Relaxed structures from a DFT study of interstitial H in amorphous In-Ga-Zn oxide (In:Ga:Zn = 1:1:2)

They can include metastable forms and reference structures, such as a clean host or a free molecule. Learned potentials proposed many of the starting structures, and made any amorphous part.

A periodic cell (Ga18HIn18O90Zn36, charge -1), relaxed in HSE06:
163
Lattice="12.6079 0 0 0 12.6079 0 0 0 12.6079" pbc="T T T"
O 1.731 6.107 0.044
O 9.85 0.139 0.101
Zn 7.767 3.59 0.12
O 11.012 9.664 0.17
O 5.168 9.832 0.163
O 3.32 11.971 0.171
Zn 5.353 11.971 0.198
O 11.689 6.92 0.325
O 8.217 9.345 0.358
O 1.51 10.011 0.424
In 9.821 7.893 0.658
O 2.538 3.192 0.822
O 7.249 11.977 0.777
Zn 11.696 0.433 0.908
O 7.663 5.431 0.941
Ga 6.17 6.43 0.985
In 2.552 1.044 1.052
Zn 3.037 6.737 1.267
Ga 12.495 9.901 1.253
Zn 3.488 10.209 1.302
Ga 8.487 0.629 1.362
Ga 10.73 3.804 1.444
O 12.531 4.386 1.417
Ga 0.352 6.167 1.352
Zn 6.753 10.046 1.482
O 8.085 2.377 1.578
O 4.591 5.685 1.647
O 4.529 1.475 1.77
O 11.29 2.099 1.833
In 4.544 3.588 1.838
O 12.129 11.504 2.051
O 6.26 7.817 2.199
O 3.374 8.401 2.271
O 12.539 8.716 2.638
In 1.027 3.191 2.718
O 9.922 4.816 2.677
O 1.572 6.346 2.725
O 9.586 7.982 2.651
O 4.642 11.163 2.698
O 1.405 1.158 2.806
Zn 8.027 4.911 2.797
O 9.391 0.168 2.89
Ga 4.859 0.318 3.212
O 6.183 3.84 3.273
Ga 4.749 7.694 3.312
Zn 7.327 2.235 3.433
Zn 1.666 8.287 3.367
O 7.338 10.221 3.372
O 2.951 3.673 3.518
In 7.759 8.232 3.733
O 6.578 0.534 3.757
In 10.556 1.712 3.773
Ga 10.984 8.347 3.789
Ga 12.138 11.282 3.875
Zn 8.15 11.871 4.012
O 12.073 3.396 4.156
Zn 2.551 5.472 4.207
Zn 10.932 5.055 4.26
O 7.535 6.159 4.273
O 8.889 2.741 4.44
Zn 5.592 10.579 4.388
Ga 1.707 0.418 4.541
O 3.579 0.673 4.503
O 4.343 6.306 4.544
O 11.694 6.813 4.466
O 10.986 10.029 4.542
O 1.287 11.212 4.556
O 11.822 0.303 4.657
O 5.473 8.667 4.684
In 5.891 4.94 5.031
Zn 3.482 2.508 5.128
O 2.26 8.082 5.161
O 9.138 8.234 5.311
O 1.568 1.909 5.799
O 1.353 5.124 5.788
O 8.919 11.793 5.821
In 0.484 7.093 5.977
O 5.662 11.569 6.024
In 0.003 3.307 6.13
O 10.158 4.818 6.067
In 8.771 6.356 6.051
H 0.147 8.973 6.127
Zn 1.723 9.941 6.123
Zn 9.699 9.97 6.073
O 4.519 3.794 6.157
In 4.313 7.979 6.314
Zn 10.713 12.583 6.26
O 10.787 1.932 6.517
In 8.854 3.072 6.477
O 7.216 4.911 6.696
Zn 7.253 12.503 6.723
Zn 3.037 4.906 6.929
O 3.61 9.857 6.883
O 7.28 1.809 6.976
Ga 4.147 11.884 7.028
O 4.14 1.171 7.293
O 2.149 11.997 7.292
Zn 5.554 2.459 7.441
O 6.253 7.871 7.41
O 3.159 6.74 7.557
O 11.793 6.877 7.642
O 11.144 11.388 7.749
In 2.179 1.478 7.893
O 9.25 9.471 7.945
Zn 7.219 9.393 8.01
O 12.16 3.758 8.078
Zn 10.64 5.131 8.145
O 8.983 6.534 8.168
O 2.436 3.664 8.288
O 1.236 9.543 8.31
In 6.918 6.138 8.439
O 7.564 11.33 8.363
O 9.381 3.436 8.51
Zn 10.288 7.958 8.496
In 10.966 1.91 8.625
Zn 0.439 7.909 8.747
In 0.448 11.489 8.691
O 0.331 1.011 8.829
Ga 9.462 11.274 8.766
O 4.609 11.442 8.839
In 3.177 9.918 8.973
O 9.578 0.458 9.248
Zn 0.908 4.559 9.165
O 5.699 2.922 9.407
O 5.143 5.761 9.357
Zn 7.758 3.208 9.482
Zn 3.79 3.254 9.682
In 3.253 6.542 9.654
O 1.163 6.402 9.803
Zn 6.318 11.458 9.789
O 11.559 8.355 10.017
O 2.742 1.665 10.127
Zn 3.787 0.071 10.238
O 11.005 5.31 10.201
O 6.538 9.4 10.184
O 2.305 11.4 10.2
O 7.448 5.062 10.312
O 3.73 8.455 10.337
O 9.498 10.467 10.544
Zn 0.767 1.606 10.725
O 11.264 2.074 10.75
O 12.439 11.171 10.741
O 3.488 4.768 10.95
O 5.581 0.155 11.043
Ga 5.62 5.079 11.023
Zn 9.163 5.568 11.031
Zn 12.114 6.746 11.043
Zn 8.187 8.925 10.992
Ga 11.219 9.878 10.95
Zn 9.501 1.109 11.057
O 0.693 3.723 11.072
Zn 6.043 1.999 11.18
O 7.98 2.299 11.215
Ga 11.405 3.814 11.183
Ga 5.271 8.672 11.345
O 9.234 7.404 11.371
Ga 1.473 11.408 11.817
O 5.629 6.886 11.885
Ga 2.091 4.386 12.097
O 5.682 3.679 12.306
O 0.838 0.529 12.42
O 10.044 4.136 12.39
Zn 9.094 10.991 12.566

A periodic cell (Ga18HIn18O90Zn36, charge +1), relaxed in r2SCAN:
163
Lattice="12.6079 0 0 0 12.6079 0 0 0 12.6079" pbc="T T T"
O 9.757 0.151 0.019
Zn 7.759 3.632 0.136
O 1.701 6.136 0.064
O 3.299 11.971 0.064
Zn 11.555 0.86 0.225
O 10.962 9.743 0.235
O 5.113 9.827 0.157
Zn 5.353 11.939 0.184
O 11.685 6.981 0.341
O 8.149 9.306 0.345
O 1.489 10.056 0.46
In 9.78 7.898 0.669
O 2.508 3.208 0.81
O 7.234 11.951 0.769
O 7.651 5.501 0.917
In 2.607 1.068 0.976
Ga 6.139 6.49 0.981
Zn 2.993 6.782 1.294
Ga 12.474 9.889 1.267
Zn 3.457 10.209 1.306
Ga 8.446 0.626 1.361
Ga 10.678 3.819 1.446
O 12.489 4.405 1.415
Ga 0.314 6.184 1.39
Zn 6.699 10.012 1.499
O 8.142 2.403 1.577
O 4.572 1.481 1.689
O 11.311 2.096 1.711
O 4.567 5.756 1.714
In 4.558 3.616 1.814
O 6.219 7.876 2.2
O 12.24 11.541 2.201
H 0.312 12.259 2.176
O 3.29 8.439 2.353
O 4.656 11.171 2.641
O 1.37 1.027 2.723
In 0.997 3.122 2.653
O 9.87 4.839 2.674
O 9.539 8.032 2.669
O 12.448 8.753 2.675
O 9.405 0.067 2.826
Zn 7.983 4.986 2.776
O 1.542 6.365 2.774
Ga 4.91 0.335 3.143
O 6.203 3.88 3.259
Ga 4.711 7.689 3.315
Zn 7.377 2.298 3.439
Zn 1.573 8.291 3.427
O 7.311 10.25 3.38
O 2.953 3.591 3.48
O 6.624 0.578 3.688
In 10.592 1.59 3.663
In 7.714 8.265 3.775
Ga 10.91 8.283 3.863
Zn 8.136 11.889 4.016
O 12.05 3.293 4.111
Ga 12.199 11.161 4.079
Zn 2.546 5.367 4.153
Zn 10.891 4.944 4.257
O 7.509 6.19 4.291
O 3.627 0.681 4.435
O 8.972 2.651 4.442
Zn 5.566 10.593 4.372
Ga 1.774 0.415 4.509
O 11.649 6.722 4.456
O 4.244 6.353 4.604
O 1.386 11.204 4.568
O 11.826 0.235 4.696
O 5.463 8.672 4.685
O 11.185 9.866 4.813
In 5.886 4.966 5.04
Zn 3.545 2.476 5.146
O 9.191 8.227 5.299
O 1.73 8.298 5.316
O 1.596 1.87 5.769
O 1.369 4.988 5.75
O 8.934 11.75 5.808
In 0.424 6.857 5.992
O 5.701 11.591 5.993
In 12.575 3.204 6.117
O 10.193 4.78 6.091
In 8.806 6.345 6.059
O 4.539 3.802 6.154
Zn 9.707 9.942 6.153
Zn 1.879 10.091 6.164
Zn 10.678 12.584 6.288
In 4.467 7.93 6.401
In 8.885 3.038 6.483
O 10.813 1.899 6.579
O 7.254 4.879 6.698
Zn 7.292 12.497 6.718
Zn 3.048 4.878 6.911
O 3.733 9.808 6.881
O 7.301 1.789 6.985
Ga 4.223 11.931 7.027
O 4.168 1.22 7.209
O 2.227 11.969 7.267
Zn 5.595 2.484 7.444
O 6.371 7.83 7.396
O 3.141 6.729 7.502
O 11.788 6.961 7.621
O 11.13 11.364 7.76
In 2.214 1.474 7.873
O 9.241 9.438 8.002
O 12.158 3.759 8.084
Zn 7.219 9.395 8.061
O 1.198 9.572 8.122
Zn 10.624 5.102 8.181
O 9.045 6.491 8.19
O 2.437 3.665 8.292
O 7.567 11.333 8.36
In 6.973 6.09 8.467
O 9.388 3.416 8.563
Zn 10.267 7.944 8.626
In 10.985 1.909 8.691
Zn 0.465 7.952 8.733
In 0.421 11.491 8.711
O 0.357 1.023 8.841
Ga 9.46 11.251 8.791
O 4.616 11.481 8.843
In 3.169 9.935 8.917
Zn 0.904 4.579 9.146
O 9.572 0.453 9.231
O 5.146 5.775 9.337
O 5.709 2.939 9.405
Zn 7.735 3.228 9.487
In 3.244 6.546 9.622
Zn 3.812 3.284 9.663
O 1.148 6.423 9.779
Zn 6.334 11.507 9.787
O 11.615 8.39 10.043
O 2.805 1.664 10.111
O 2.247 11.386 10.143
O 11.028 5.315 10.214
O 6.51 9.418 10.161
Zn 3.78 0.033 10.288
O 3.687 8.476 10.303
O 7.445 5.079 10.358
O 9.465 10.463 10.566
Zn 0.887 1.671 10.677
O 12.393 11.204 10.775
O 11.254 2.012 10.914
O 3.483 4.788 10.946
Zn 9.307 1.089 10.988
Ga 5.594 5.115 11.035
Zn 8.141 8.901 10.98
Ga 11.184 9.89 10.997
O 5.59 0.172 11.052
O 0.697 3.722 11.053
Zn 9.167 5.586 11.066
Zn 12.134 6.759 11.066
Zn 5.975 2.031 11.216
O 7.908 2.341 11.235
Ga 11.401 3.813 11.209
O 9.29 7.444 11.314
Ga 5.228 8.693 11.318
Ga 1.453 11.41 11.793
O 5.578 6.91 11.878
Ga 2.078 4.425 12.092
O 5.654 3.717 12.34
O 0.841 0.567 12.366
O 10.006 4.17 12.383
Zn 9.002 10.982 12.572

A periodic cell (Ga18HIn18O90Zn36, charge +1), relaxed in HSE06:
163
Lattice="12.6079 0 0 0 12.6079 0 0 0 12.6079" pbc="T T T"
O 9.753 0.17 0.013
Zn 7.713 3.609 0.146
O 1.718 6.115 0.073
O 3.296 11.98 0.096
Zn 11.557 0.875 0.218
O 5.121 9.827 0.159
O 10.995 9.75 0.224
Zn 5.347 11.935 0.162
O 11.706 6.983 0.343
O 8.187 9.325 0.364
O 1.497 10.066 0.464
In 9.823 7.929 0.676
O 2.508 3.195 0.796
O 7.229 11.95 0.76
O 7.617 5.469 0.923
In 2.603 1.073 0.986
Ga 6.122 6.473 0.994
Zn 2.997 6.775 1.315
Ga 12.491 9.905 1.271
Zn 3.47 10.212 1.322
Ga 8.436 0.623 1.353
Ga 10.682 3.822 1.445
O 12.491 4.4 1.438
Ga 0.329 6.167 1.374
Zn 6.721 10.026 1.493
O 8.111 2.386 1.579
O 4.553 1.49 1.713
O 11.304 2.1 1.714
O 4.556 5.719 1.694
In 4.547 3.606 1.814
O 6.207 7.85 2.216
O 12.255 11.546 2.211
H 0.317 12.267 2.192
O 3.295 8.435 2.37
O 1.371 1.03 2.728
In 0.981 3.111 2.662
O 9.857 4.808 2.678
O 9.548 8.025 2.663
O 12.443 8.784 2.684
O 4.642 11.173 2.671
O 9.398 0.062 2.807
Zn 7.972 4.972 2.776
O 1.53 6.381 2.77
Ga 4.905 0.334 3.151
O 6.183 3.861 3.274
Ga 4.711 7.704 3.342
Zn 7.37 2.281 3.45
Zn 1.566 8.296 3.431
O 7.309 10.225 3.383
O 2.919 3.602 3.462
In 10.583 1.576 3.646
O 6.617 0.558 3.689
In 7.724 8.246 3.752
Ga 10.913 8.283 3.858
Zn 8.14 11.876 4.001
O 12.051 3.283 4.123
Zn 2.539 5.381 4.145
Ga 12.189 11.159 4.083
Zn 10.878 4.928 4.258
O 7.495 6.183 4.283
O 3.622 0.697 4.436
O 8.979 2.617 4.444
O 11.628 6.715 4.447
Zn 5.571 10.585 4.384
Ga 1.782 0.412 4.511
O 4.246 6.35 4.595
O 1.366 11.218 4.594
O 11.791 0.227 4.684
O 5.46 8.666 4.713
O 11.165 9.864 4.804
In 5.871 4.968 5.032
Zn 3.516 2.502 5.111
O 9.164 8.209 5.294
O 1.669 8.302 5.322
O 1.365 4.996 5.745
O 1.589 1.861 5.774
O 8.926 11.745 5.802
In 0.395 6.842 5.969
O 5.687 11.591 6.004
In 12.579 3.187 6.117
O 4.526 3.799 6.13
O 10.147 4.78 6.081
In 8.77 6.337 6.055
Zn 9.673 9.932 6.129
Zn 1.87 10.078 6.183
Zn 10.674 12.576 6.29
In 4.501 7.943 6.438
In 8.903 3.011 6.474
O 10.823 1.894 6.589
O 7.211 4.914 6.697
Zn 7.288 12.493 6.72
Zn 3.047 4.886 6.905
O 3.719 9.793 6.901
O 7.303 1.797 6.95
Ga 4.22 11.928 7.044
O 4.171 1.207 7.249
O 2.234 11.973 7.287
Zn 5.596 2.483 7.419
O 6.379 7.844 7.428
O 3.189 6.727 7.505
O 11.802 6.969 7.61
O 11.147 11.386 7.779
In 2.221 1.478 7.87
O 9.258 9.454 7.994
O 12.155 3.764 8.065
Zn 7.245 9.4 8.085
O 1.2 9.588 8.15
Zn 10.599 5.089 8.173
O 9.035 6.496 8.174
O 2.431 3.666 8.276
O 7.584 11.341 8.374
O 9.388 3.402 8.544
In 6.968 6.096 8.469
Zn 10.28 7.944 8.581
In 10.996 1.907 8.688
Zn 0.464 7.957 8.734
In 0.434 11.505 8.718
O 0.369 1.032 8.836
Ga 9.476 11.261 8.793
O 4.622 11.455 8.845
In 3.163 9.939 8.93
Zn 0.901 4.585 9.136
O 9.588 0.461 9.231
O 5.712 2.953 9.38
O 5.157 5.795 9.355
Zn 7.739 3.25 9.485
Zn 3.812 3.301 9.643
In 3.254 6.552 9.619
O 1.166 6.43 9.768
Zn 6.334 11.489 9.79
O 11.605 8.389 10.034
O 2.814 1.674 10.095
Zn 3.79 0.046 10.25
O 11.029 5.312 10.204
O 6.53 9.41 10.187
O 2.266 11.394 10.156
O 3.704 8.476 10.294
O 7.451 5.093 10.351
O 9.488 10.467 10.566
Zn 0.904 1.678 10.674
O 12.421 11.193 10.769
O 11.26 2.023 10.9
O 3.479 4.795 10.929
O 5.587 0.173 11.041
Zn 9.315 1.112 10.981
Ga 5.603 5.125 11.037
Zn 8.166 8.907 11.009
Ga 11.205 9.893 10.986
O 0.699 3.729 11.05
Zn 9.169 5.585 11.093
Zn 12.122 6.764 11.053
Zn 5.978 2.035 11.172
O 7.907 2.352 11.224
Ga 11.409 3.818 11.197
Ga 5.233 8.689 11.323
O 9.294 7.436 11.359
Ga 1.474 11.419 11.801
O 5.581 6.912 11.893
Ga 2.093 4.417 12.082
O 5.637 3.712 12.317
O 0.849 0.572 12.363
O 10.033 4.172 12.382
Zn 9.03 10.996 12.568

A periodic cell (Ga18HIn18O90Zn36, charge +1), relaxed in r2SCAN:
163
Lattice="12.6079 0 0 0 12.6079 0 0 0 12.6079" pbc="T T T"
O 9.83 0.053 0.13
Zn 7.883 3.626 0.062
O 1.621 6.224 0.12
O 5.057 9.788 0.117
O 10.933 9.585 0.165
O 3.249 11.937 0.201
O 11.554 6.795 0.269
O 8.149 9.271 0.307
Zn 5.283 12.01 0.266
O 1.467 9.933 0.413
In 9.696 7.756 0.565
O 7.193 11.907 0.756
Zn 11.684 0.342 0.894
O 2.476 3.278 0.852
O 7.735 5.591 0.877
Ga 6.151 6.495 0.905
In 2.49 1.085 1.005
Ga 12.439 9.775 1.224
Zn 2.991 6.771 1.322
Zn 3.431 10.189 1.291
Ga 8.434 0.532 1.382
Zn 6.641 9.983 1.362
O 8.088 2.315 1.493
Ga 10.714 3.767 1.455
Ga 0.24 6.353 1.491
O 12.428 4.53 1.618
O 4.506 1.481 1.657
O 4.594 5.788 1.679
O 11.295 2.042 1.763
In 4.551 3.636 1.774
O 6.255 7.912 2.14
O 12.099 11.376 2.059
O 12.473 8.378 2.442
O 3.307 8.469 2.372
O 9.533 7.883 2.602
In 1.079 3.28 2.742
Zn 7.991 5.109 2.722
O 4.773 11.158 2.652
O 1.377 1.206 2.787
O 1.624 6.317 2.815
O 9.297 0.008 2.932
O 9.736 4.388 2.851
Ga 4.83 0.355 3.123
H 8.288 10.854 3.097
O 6.201 3.988 3.199
Zn 7.33 2.432 3.274
Ga 4.772 7.795 3.293
O 7.494 10.308 3.27
Zn 1.591 8.263 3.415
O 3.069 3.636 3.544
O 6.494 0.751 3.717
In 10.576 1.659 3.695
In 7.744 8.254 3.723
Ga 10.907 8.246 3.781
Ga 12.168 11.246 3.887
O 12.062 3.309 4.16
Zn 10.922 4.951 4.224
Zn 2.657 5.415 4.212
O 7.521 6.212 4.286
O 11.638 6.705 4.441
Zn 5.71 10.735 4.4
Zn 8.119 0.104 4.495
Ga 1.721 0.45 4.485
O 3.599 0.63 4.47
O 1.332 11.241 4.519
O 8.746 2.179 4.63
O 4.329 6.476 4.616
O 5.631 8.782 4.622
O 11.184 9.879 4.617
O 11.799 0.256 4.655
In 5.89 4.986 5.024
Zn 3.578 2.435 5.21
O 9.217 8.262 5.24
O 1.671 8.353 5.288
O 1.604 1.869 5.799
O 1.415 5.01 5.755
O 10.133 4.765 6.03
In 8.819 6.387 6.044
In 0.438 6.861 5.968
O 5.809 11.692 6.049
O 8.943 11.847 5.986
In 0.007 3.217 6.136
Zn 9.764 9.995 6.074
Zn 1.876 10.145 6.114
O 4.564 3.833 6.177
Zn 10.784 12.6 6.319
In 4.55 7.974 6.37
In 8.854 3.066 6.523
O 10.823 1.928 6.552
O 7.273 4.859 6.656
O 3.774 9.843 6.802
Zn 3.065 4.895 6.958
Ga 4.247 11.978 7.002
Zn 7.296 12.581 7.035
O 4.156 1.275 7.202
O 2.264 11.959 7.271
O 7.307 1.887 7.438
O 6.434 7.813 7.356
O 3.187 6.769 7.465
Zn 5.505 2.594 7.584
O 11.781 6.954 7.579
O 11.167 11.315 7.732
In 2.186 1.46 7.904
O 9.256 9.457 7.925
O 12.182 3.784 8.07
Zn 10.655 5.114 8.137
Zn 7.25 9.388 8.067
O 1.227 9.56 8.091
O 9.046 6.494 8.167
O 2.441 3.657 8.313
In 6.979 6.04 8.44
O 9.43 3.457 8.549
O 7.569 11.307 8.489
Zn 10.26 7.96 8.596
In 10.979 1.928 8.663
Zn 0.481 7.938 8.697
In 0.434 11.457 8.726
O 0.328 0.978 8.813
Ga 9.492 11.247 8.784
O 4.624 11.522 8.821
In 3.192 9.955 8.864
Zn 0.906 4.549 9.19
O 9.614 0.434 9.261
O 5.142 5.753 9.291
Zn 7.758 2.964 9.391
O 5.575 2.998 9.578
In 3.258 6.539 9.596
Zn 3.662 3.229 9.813
O 1.162 6.413 9.754
Zn 6.288 11.466 9.886
O 11.626 8.336 9.995
O 6.465 9.41 10.139
O 2.665 1.615 10.164
O 11.019 5.308 10.181
O 3.682 8.472 10.239
O 2.274 11.345 10.178
Zn 3.746 0.043 10.28
O 7.451 4.938 10.26
O 9.49 10.426 10.534
Zn 0.71 1.591 10.748
O 11.269 2.064 10.796
Zn 9.152 5.583 10.824
O 12.408 11.138 10.764
Ga 5.61 4.978 10.937
Zn 8.114 8.923 10.928
O 3.452 4.817 10.997
Ga 11.2 9.822 10.959
O 5.517 0.17 11.098
Zn 9.506 1.043 11.093
O 0.665 3.767 11.114
Zn 12.172 6.724 11.053
O 7.976 2.236 11.194
Ga 11.369 3.826 11.211
O 9.212 7.423 11.178
Zn 6.034 1.997 11.295
Ga 5.198 8.645 11.288
O 5.614 6.869 11.795
Ga 1.453 11.354 11.826
Ga 2.019 4.513 12.147
O 0.795 0.484 12.416
O 5.73 3.72 12.38
O 9.998 4.137 12.419
Zn 9.1 10.899 12.571

A periodic cell (Ga18HIn18O90Zn36, charge +1), relaxed in HSE06:
163
Lattice="12.6079 0 0 0 12.6079 0 0 0 12.6079" pbc="T T T"
O 9.823 0.083 0.124
Zn 7.813 3.596 0.087
O 1.677 6.158 0.103
O 5.07 9.789 0.124
O 10.979 9.624 0.158
O 3.262 11.951 0.21
Zn 5.285 12.023 0.249
O 11.628 6.851 0.294
O 8.197 9.307 0.34
O 1.483 9.966 0.43
In 9.782 7.837 0.605
O 2.492 3.243 0.829
O 7.181 11.924 0.766
Zn 11.69 0.36 0.879
O 7.669 5.516 0.886
Ga 6.131 6.474 0.937
In 2.498 1.077 1.016
Ga 12.461 9.836 1.243
Zn 2.999 6.779 1.327
Zn 3.449 10.199 1.308
Ga 8.434 0.53 1.383
Ga 0.295 6.237 1.423
Zn 6.662 9.997 1.355
O 8.094 2.309 1.515
Ga 10.693 3.748 1.451
O 12.441 4.456 1.572
O 4.498 1.483 1.686
O 4.574 5.751 1.674
O 11.274 2.036 1.778
In 4.533 3.621 1.774
O 12.096 11.427 2.072
O 6.245 7.887 2.161
O 3.31 8.459 2.383
O 12.453 8.531 2.526
O 9.542 7.901 2.618
In 1.053 3.238 2.743
Zn 7.981 5.087 2.729
O 4.751 11.159 2.682
O 1.378 1.189 2.786
O 9.749 4.431 2.825
O 1.578 6.346 2.792
O 9.294 12.6 2.922
Ga 4.825 0.35 3.139
H 8.266 10.835 3.099
O 6.174 3.961 3.215
Zn 7.311 2.411 3.287
Ga 4.767 7.801 3.318
O 7.48 10.286 3.271
Zn 1.573 8.286 3.411
O 3.015 3.648 3.517
O 6.486 0.733 3.738
In 10.576 1.634 3.691
In 7.744 8.237 3.716
Ga 10.934 8.28 3.77
Ga 12.143 11.244 3.896
O 12.056 3.31 4.164
Zn 10.906 4.952 4.232
Zn 2.631 5.432 4.185
O 7.502 6.199 4.276
O 11.601 6.721 4.448
Zn 5.699 10.716 4.411
Zn 8.133 0.104 4.481
Ga 1.715 0.435 4.49
O 3.581 0.642 4.467
O 1.304 11.239 4.538
O 8.773 2.185 4.606
O 4.318 6.469 4.611
O 5.626 8.766 4.646
O 11.133 9.904 4.638
O 11.781 0.255 4.663
In 5.873 4.986 5.017
Zn 3.538 2.454 5.171
O 1.641 8.337 5.292
O 9.149 8.252 5.263
O 1.404 5.022 5.739
O 1.586 1.863 5.796
In 0.409 6.851 5.945
O 10.09 4.763 6.02
In 8.782 6.375 6.041
O 8.934 11.848 5.984
In 12.606 3.205 6.135
O 4.547 3.821 6.138
Zn 9.704 9.988 6.059
Zn 1.866 10.123 6.127
O 5.782 11.674 6.056
Zn 10.776 12.591 6.33
In 4.569 7.975 6.396
In 8.867 3.041 6.51
O 10.827 1.925 6.566
O 7.234 4.885 6.659
O 3.756 9.819 6.819
Zn 3.06 4.897 6.934
Ga 4.234 11.968 7.015
Zn 7.288 12.551 7.028
O 4.148 1.255 7.217
O 7.315 1.867 7.33
O 2.261 11.959 7.281
O 6.427 7.818 7.393
Zn 5.528 2.56 7.514
O 3.234 6.755 7.47
O 11.802 6.963 7.573
O 11.18 11.345 7.768
In 2.19 1.465 7.893
O 9.271 9.471 7.93
O 12.169 3.796 8.052
Zn 7.273 9.38 8.092
O 1.228 9.572 8.115
Zn 10.619 5.101 8.151
O 9.041 6.5 8.152
O 2.437 3.659 8.285
In 6.982 6.044 8.449
O 9.415 3.441 8.534
Zn 10.286 7.961 8.536
O 7.582 11.304 8.501
In 10.979 1.922 8.664
Zn 0.486 7.941 8.703
In 0.45 11.474 8.728
O 0.341 0.992 8.808
Ga 9.504 11.256 8.794
O 4.627 11.49 8.82
In 3.185 9.95 8.873
Zn 0.908 4.554 9.169
O 9.616 0.442 9.267
O 5.162 5.772 9.321
Zn 7.748 3.039 9.409
O 5.62 2.973 9.498
In 3.272 6.54 9.587
Zn 3.712 3.243 9.743
O 1.184 6.417 9.745
Zn 6.288 11.439 9.886
O 11.617 8.338 9.988
O 2.697 1.633 10.125
Zn 3.758 0.052 10.245
O 11.015 5.308 10.192
O 3.704 8.469 10.231
O 6.5 9.389 10.175
O 2.294 11.349 10.183
O 7.455 4.98 10.285
O 9.514 10.423 10.54
Zn 0.741 1.601 10.732
O 11.275 2.073 10.78
O 12.441 11.134 10.754
Zn 9.156 5.57 10.948
Ga 11.227 9.831 10.945
O 3.47 4.803 10.956
Ga 5.615 5.028 10.973
Zn 12.154 6.731 11.034
Zn 8.15 8.914 10.976
O 5.522 0.165 11.08
Zn 9.5 1.078 11.086
O 0.68 3.757 11.091
Zn 6.027 1.999 11.231
O 7.967 2.26 11.197
Ga 11.391 3.824 11.2
O 9.232 7.409 11.281
Ga 5.204 8.646 11.296
O 5.598 6.875 11.834
Ga 1.476 11.366 11.825
Ga 2.064 4.46 12.109
O 5.689 3.703 12.347
O 0.814 0.495 12.405
O 10.023 4.141 12.409
Zn 9.136 10.923 12.558
